Relaxed structures from a DFT study of a free-standing (011) film of 8 cation layers cut from polar orthorhombic (Pca21) HfO2; polar axis c, with 3 NH3 taken up on each face per 37 Å² cell

They can include metastable forms, forms that only their symmetry keeps from distorting, and reference structures, such as a clean host or a free molecule. Many lattices were held, and may come from another functional. Learned potentials proposed many of the starting structures, and made any amorphous part.

A film (18 H, 16 Hf, 6 N and 32 O atoms), relaxed in r2SCAN+rVV10:
72
Lattice="5.2247 0 0 0 7.1084 0 0 0 33" pbc="T T F"
H 3.1 1.63 7.019
N 2.554 1.967 7.807
H 4.723 0.171 7.86
H 1.762 1.33 7.905
H 0.85 6.358 7.918
H 4.547 3.184 8.104
H 0.968 3.345 8.096
H 5.199 4.668 8.413
N 0.102 3.658 8.549
N 0.117 6.773 8.483
H 3.088 1.813 8.671
H 3.032 4.473 9.894
O 4.086 1.657 10.379
O 1.43 1.729 10.473
Hf 0.202 0.083 10.559
O 3.596 4.529 10.671
Hf 0.194 3.323 10.849
O 1.02 5.23 10.764
Hf 2.846 1.629 12.085
O 4.004 6.841 12.051
O 1.385 0.08 12.354
Hf 2.445 5.363 12.359
O 1.702 3.357 12.499
O 4.428 2.88 12.559
O 3.789 5.084 13.923
Hf 5.037 6.992 14.033
O 3.3 1.061 14.115
O 1.198 5.357 14.076
Hf 0.161 3.536 14.254
O 0.737 1.562 14.602
O 4.073 3.299 15.757
Hf 2.478 1.713 15.927
O 1.487 3.577 15.887
Hf 2.805 5.178 15.855
O 4.527 6.43 15.932
O 1.885 6.868 16.373
O 3.786 1.525 17.517
O 1.191 1.793 17.663
Hf 5.062 3.366 17.729
O 3.341 4.617 17.748
Hf 0.145 7.088 17.724
O 0.739 5.11 18.131
O 3.999 6.847 19.254
O 1.371 0.039 19.482
Hf 2.774 1.606 19.467
Hf 2.423 5.303 19.48
O 4.531 2.759 19.591
O 1.842 3.321 19.924
O 3.88 5.012 20.928
Hf 5.036 6.942 21.176
O 1.286 5.381 21.277
O 3.293 0.973 21.359
Hf 0.17 3.501 21.427
O 0.744 1.512 21.834
O 3.885 3.229 22.787
Hf 2.864 5.085 22.789
O 4.603 6.181 23.004
O 1.422 3.624 23.062
Hf 2.394 1.81 23.181
H 0.949 6.604 23.6
O 1.919 6.796 23.64
H 4.32 0.152 24.231
N 4.062 1.078 24.617
H 4.931 1.616 24.668
H 4.324 4.6 25.098
N 3.314 4.686 25.052
N 1.64 2.214 25.19
H 0.95 2.939 25.346
H 2.877 3.792 25.341
H 3.697 0.988 25.555
H 3.02 5.432 25.671
H 1.608 1.578 25.981

A film (18 H, 16 Hf, 6 N and 32 O atoms), relaxed in r2SCAN+rVV10:
72
Lattice="5.2247 0 0 0 7.1084 0 0 0 33" pbc="T T F"
H 3.264 1.488 6.997
H 1.951 0.927 7.801
N 2.623 1.691 7.756
H 4.632 0.044 8.125
H 1.167 3.167 8.112
H 4.747 3.28 8.078
H 0.388 4.647 8.353
N 0.357 3.638 8.534
H 3.123 1.673 8.651
O 0.01 6.632 8.665
H 3.695 5.212 9.805
H 2.894 3.855 10.032
O 4.119 1.676 10.4
O 1.482 1.723 10.475
N 3.537 4.486 10.508
Hf 0.234 0.118 10.606
Hf 0.224 3.338 10.86
O 0.927 5.261 10.876
Hf 2.876 1.628 12.117
O 4.019 6.837 12.054
O 1.415 0.101 12.404
Hf 2.466 5.364 12.366
O 1.746 3.358 12.501
O 4.456 2.887 12.572
O 3.802 5.094 13.943
O 3.336 1.067 14.139
O 1.214 5.349 14.099
Hf 5.065 6.987 14.064
Hf 0.177 3.537 14.273
O 0.761 1.568 14.625
O 4.092 3.307 15.776
Hf 2.498 1.719 15.949
O 1.504 3.58 15.912
Hf 2.821 5.181 15.873
O 4.549 6.43 15.958
O 1.903 6.874 16.388
O 3.808 1.53 17.536
O 1.213 1.798 17.687
Hf 5.082 3.373 17.749
Hf 0.166 7.093 17.748
O 3.36 4.62 17.769
O 0.759 5.115 18.155
O 4.02 6.852 19.276
O 1.393 0.044 19.505
Hf 2.796 1.611 19.489
Hf 2.444 5.306 19.502
O 4.554 2.764 19.611
O 1.864 3.325 19.949
O 3.901 5.016 20.951
Hf 5.057 6.946 21.199
O 1.307 5.385 21.3
O 3.314 0.978 21.381
Hf 0.191 3.505 21.449
O 0.765 1.516 21.857
O 3.906 3.233 22.809
Hf 2.885 5.089 22.811
O 4.624 6.185 23.026
O 1.443 3.628 23.085
Hf 2.415 1.814 23.204
H 0.97 6.608 23.624
O 1.94 6.8 23.664
H 4.339 0.157 24.254
N 4.081 1.082 24.641
H 4.95 1.62 24.693
H 4.345 4.603 25.12
N 3.334 4.689 25.074
N 1.657 2.217 25.211
H 0.969 2.945 25.367
H 2.898 3.795 25.363
H 3.715 0.991 25.579
H 3.04 5.436 25.693
H 1.625 1.582 26.003

A film (18 H, 16 Hf, 6 N and 32 O atoms), relaxed in r2SCAN+rVV10:
72
Lattice="5.2247 0 0 0 7.1084 0 0 0 33.1" pbc="T T F"
H 2.772 1.457 7.02
H 1.885 0.357 7.848
N 2.79 0.827 7.814
H 4.813 3.185 8.146
H 1.205 3.371 8.206
H 4.417 7.023 8.256
H 0.221 4.701 8.459
N 0.333 3.687 8.619
H 2.854 1.375 8.674
O 5.154 6.599 8.75
H 3.668 5.213 9.888
H 2.875 3.846 10.134
O 1.471 1.733 10.523
O 4.106 1.692 10.483
N 3.524 4.485 10.591
Hf 0.207 0.122 10.657
Hf 0.208 3.339 10.954
O 0.914 5.262 10.957
O 3.999 6.841 12.116
Hf 2.86 1.63 12.188
Hf 2.447 5.375 12.441
O 1.393 0.113 12.468
O 1.729 3.359 12.578
O 4.439 2.889 12.66
O 3.791 5.102 14.016
Hf 5.051 6.996 14.13
O 3.319 1.066 14.21
O 1.203 5.359 14.172
Hf 0.166 3.545 14.353
O 0.747 1.573 14.703
O 4.08 3.312 15.852
Hf 2.813 5.189 15.947
Hf 2.486 1.723 16.023
O 1.495 3.588 15.987
O 4.54 6.438 16.029
O 1.894 6.879 16.466
O 3.796 1.536 17.612
O 1.201 1.803 17.76
Hf 5.072 3.379 17.826
O 3.352 4.629 17.844
Hf 0.155 7.099 17.822
O 0.75 5.121 18.23
O 4.011 6.859 19.353
O 1.383 0.05 19.58
Hf 2.785 1.617 19.564
Hf 2.434 5.313 19.577
O 4.543 2.771 19.688
O 1.853 3.332 20.023
O 3.891 5.023 21.027
Hf 5.047 6.954 21.275
O 1.297 5.393 21.375
O 3.305 0.986 21.457
Hf 0.181 3.512 21.525
O 0.756 1.524 21.933
O 3.898 3.241 22.887
Hf 2.875 5.097 22.888
O 4.614 6.194 23.102
O 1.434 3.636 23.16
Hf 2.406 1.822 23.28
H 0.96 6.616 23.699
O 1.93 6.808 23.739
H 4.33 0.164 24.331
N 4.072 1.09 24.718
H 4.941 1.628 24.77
H 4.334 4.613 25.198
N 3.324 4.698 25.151
N 1.649 2.226 25.288
H 0.96 2.952 25.443
H 2.888 3.804 25.439
H 3.705 0.999 25.656
H 3.028 5.445 25.769
H 1.617 1.591 26.08
